Relaxed crystal structures

Na3FeN2 (P42/mnm), relaxed in r2SCAN:
{"group": "P4_2/mnm", "cell": {"a": 5.613, "c": 6.395}, "sites": [["Fe", "2a", 0, 0, 0], ["Na", "2b", 0, 0, 0.5], ["Na", "4d", 0, 0.5, 0.25], ["N", "4f", 0.2098, 0.2098, 0]]}

K2FeN2 (I4/mmm), relaxed in r2SCAN:
{"group": "I4/mmm", "cell": {"a": 3.999, "c": 13.495}, "sites": [["Fe", "2a", 0, 0, 0], ["K", "4e", 0, 0, 0.3419], ["N", "4e", 0, 0, 0.1228]]}

K2FeN2 (Ibam), relaxed in r2SCAN:
{"group": "Ibam", "cell": {"a": 6.339, "b": 10.683, "c": 5.005}, "sites": [["Fe", "4a", 0, 0, 0.25], ["K", "8j", 0.1404, 0.3447, 0], ["N", "8j", 0.1622, 0.0858, 0]]}

Zn3FeN3 (Pm), relaxed in r2SCAN:
{"group": "Pm", "cell": {"a": 5.734, "b": 3.318, "c": 8.757, "beta": 102.59}, "sites": [["Zn", "1a", 0.963, 0, 0.117], ["Zn", "1b", 0.4769, 0.5, 0.1093], ["Zn", "1a", 0.5584, 0, 0.8699], ["Zn", "1b", 0.6515, 0.5, 0.6264], ["Zn", "1b", 0.8874, 0.5, 0.3759], ["Zn", "1a", 0.1317, 0, 0.618], ["Fe", "1b", 0.0652, 0.5, 0.894], ["Fe", "1a", 0.3995, 0, 0.3963], ["N", "1a", 0.2504, 0, 0.985], ["N", "1b", 0.7631, 0.5, 0.9903], ["N", "1a", 0.0518, 0, 0.3441], ["N", "1b", 0.9948, 0.5, 0.6737], ["N", "1b", 0.5317, 0.5, 0.3368], ["N", "1a", 0.4794, 0, 0.6369]]}

Li3FeN2 (P21/m), relaxed in r2SCAN:
{"group": "P2_1/m", "cell": {"a": 6.756, "b": 3.399, "c": 5.854, "beta": 124.17}, "sites": [["Fe", "2e", 0.1224, 0.25, 0.9796], ["Li", "2e", 0.3936, 0.75, -0.0031], ["Li", "2e", 0.3696, 0.25, 0.515], ["Li", "2e", 0.8748, 0.25, 0.4678], ["N", "2e", 0.2244, 0.75, 0.2225], ["N", "2e", 0.245, 0.25, 0.7632]]}

Li3FeN2 (Cm), relaxed in r2SCAN:
{"group": "Cm", "cell": {"a": 5.806, "b": 10.189, "c": 5.878, "beta": 109.9}, "sites": [["Fe", "2a", 0, 0, 0], ["Fe", "4b", 0.7385, 0.1711, 0.7375], ["Li", "4b", -0.0088, 0.3385, 0.0036], ["Li", "2a", 0.7157, 0, 0.2416], ["Li", "4b", 0.2569, 0.1788, 0.2397], ["Li", "2a", 0.4619, 0, 0.4725], ["Li", "4b", 0.5026, 0.3486, 0.4721], ["Li", "2a", 0.2628, 0, 0.7533], ["N", "2a", 0.8651, 0, 0.6372], ["N", "2a", 0.3483, 0, 0.1152], ["N", "4b", 0.8689, 0.158, 0.0918], ["N", "4b", 0.8854, 0.3196, 0.6258]]}

Li3FeN2 (P1), relaxed in r2SCAN:
{"group": "P1", "cell": {"a": 4.827, "b": 6.749, "c": 5.844, "alpha": 74.25, "beta": 65.52, "gamma": 91.28}, "sites": [["Fe", "1a", 0, 0, 0], ["Fe", "1a", 0.8394, 0.1783, 0.3482], ["Fe", "1a", 0.6644, 0.8271, 0.6878], ["Li", "1a", 0.4937, 0.0167, 0.0233], ["Li", "1a", 0.3278, 0.168, 0.3616], ["Li", "1a", 0.6956, 0.347, 0.6948], ["Li", "1a", 0.2101, 0.3552, 0.6616], ["Li", "1a", 0.0392, 0.5166, -0.0063], ["Li", "1a", 0.5062, 0.4842, 0.032], ["Li", "1a", 0.3258, 0.6713, 0.3272], ["Li", "1a", 0.8213, 0.6449, 0.3423], ["Li", "1a", 0.1876, 0.8306, 0.6491], ["N", "1a", 0.0572, 0.9326, 0.3393], ["N", "1a", 0.7822, 0.2371, 0.0299], ["N", "1a", 0.4349, 0.0773, 0.6789], ["N", "1a", 0.0802, 0.4054, 0.3477], ["N", "1a", 0.4443, 0.5999, 0.6764], ["N", "1a", 0.7656, 0.7764, 0.9847]]}

Li3FeN2 (Pm), relaxed in r2SCAN:
{"group": "Pm", "cell": {"a": 5.899, "b": 3.364, "c": 8.236, "beta": 90.28}, "sites": [["Fe", "1a", 0.992, 0, 0], ["Fe", "1b", 0.1659, 0.5, 0.3244], ["Fe", "1b", 0.8354, 0.5, 0.6695], ["Li", "1a", 0.3583, 0, 0.6483], ["Li", "1b", 0.5368, 0.5, -0.0124], ["Li", "1a", 0.6888, 0, 0.3355], ["Li", "1a", 0.3709, 0, 0.1486], ["Li", "1b", 0.5104, 0.5, 0.487], ["Li", "1a", 0.6436, 0, 0.8318], ["Li", "1b", 0.8084, 0.5, 0.1747], ["Li", "1a", 0.0168, 0, 0.5053], ["Li", "1b", 0.2081, 0.5, 0.8219], ["N", "1b", 0.1488, 0.5, 0.0787], ["N", "1a", 0.3188, 0, 0.3912], ["N", "1b", 0.5239, 0.5, 0.7321], ["N", "1a", 0.6888, 0, 0.0783], ["N", "1b", 0.8646, 0.5, 0.4298], ["N", "1a", 0.9913, 0, 0.754]]}
